Relaxed surfaces of Cu5Ni2Sn4Sb4 (P-3m1)

Miller indices refer to the conventional cell with roughly a = 4.1 Å, c = 20.0 Å. A slab's termination, or an adsorbate's site, needn't be the most stable one. Unless it was free, the lattice is the bulk crystal's, which may come from another functional.

A (0001) slab with O added as an adsorbate (Cu15Ni6OSb12Sn12), relaxed in r2SCAN with the first 24 atoms held:
46
Lattice="0 7.0239 0 -6.0829 3.512 0 0 0 32.0797" pbc="T T F"
Sb -4.055 2.341 5.955
Sb 0 2.341 5.955
Sb -2.028 5.853 5.955
Cu 0 0 7.159
Cu -2.028 3.512 7.159
Cu -4.055 7.024 7.159
Sn -2.028 1.171 8.395
Sn -4.055 4.683 8.395
Sn 0 4.683 8.395
Ni 0 0 9.75
Ni -2.028 3.512 9.75
Ni -4.055 7.024 9.75
Sb -4.055 2.341 10.851
Sb 0 2.341 10.851
Sb -2.028 5.853 10.851
Cu 0 0 12.235
Cu -2.028 3.512 12.235
Cu -4.055 7.024 12.235
Sn -2.028 1.171 13.549
Sn -4.055 4.683 13.549
Sn 0 4.683 13.549
Cu 0 0 14.79
Cu -2.028 3.512 14.79
Cu -4.055 7.024 14.79
Sn -0.001 2.336 16.045
Sn -2.026 5.855 16.046
Sn -4.062 2.345 16.053
Cu -2.026 3.514 17.333
Cu -4.067 7.017 17.329
Cu -6.082 10.533 17.361
Sb -4.055 4.675 18.7
Sb -0.007 4.675 18.713
Sb -2.025 8.18 18.687
Ni -2.035 3.491 19.826
Ni -4.041 7.037 19.816
Ni -0.006 6.997 19.896
Sn -6.047 5.864 21
Sn -2.059 5.832 21.084
Sn -4.009 9.309 21.114
Cu -2.009 3.508 22.343
Cu -4.057 6.947 22.383
Cu -6.01 10.437 22.353
Sb -0.082 4.523 23.771
O -0.562 0.89 23.916
Sb -2.563 1.538 23.915
Sb -4.974 5.517 24.386

A (0001) slab with O added as an adsorbate (Cu15Ni6OSb12Sn12), relaxed in r2SCAN with the first 24 atoms held:
46
Lattice="0 7.0239 0 -6.0829 3.512 0 0 0 32.0797" pbc="T T F"
Sb -4.055 2.341 5.955
Sb 0 2.341 5.955
Sb -2.028 5.853 5.955
Cu 0 0 7.159
Cu -2.028 3.512 7.159
Cu -4.055 7.024 7.159
Sn -2.028 1.171 8.395
Sn -4.055 4.683 8.395
Sn 0 4.683 8.395
Ni 0 0 9.75
Ni -2.028 3.512 9.75
Ni -4.055 7.024 9.75
Sb -4.055 2.341 10.851
Sb 0 2.341 10.851
Sb -2.028 5.853 10.851
Cu 0 0 12.235
Cu -2.028 3.512 12.235
Cu -4.055 7.024 12.235
Sn -2.028 1.171 13.549
Sn -4.055 4.683 13.549
Sn 0 4.683 13.549
Cu 0 0 14.79
Cu -2.028 3.512 14.79
Cu -4.055 7.024 14.79
Sn -4.056 2.342 16.044
Sn 0 2.34 16.044
Sn -2.026 5.854 16.044
Cu 0 0 17.337
Cu -2.028 3.512 17.342
Cu -4.055 7.024 17.342
Sb -2.023 1.168 18.702
Sb -4.06 4.68 18.702
Sb 0 4.688 18.702
Ni 0 0 19.835
Ni -2.028 3.512 19.829
Ni -4.055 7.024 19.829
Sn -3.996 2.307 21.106
Sn 0 2.41 21.106
Sn -2.087 5.819 21.106
Cu 0 0 22.204
Cu -2.028 3.512 22.479
Cu -4.055 7.024 22.479
Sb -2.011 1.161 23.752
Sb -4.071 4.673 23.752
Sb 0 4.701 23.752
O 0 0 24.115
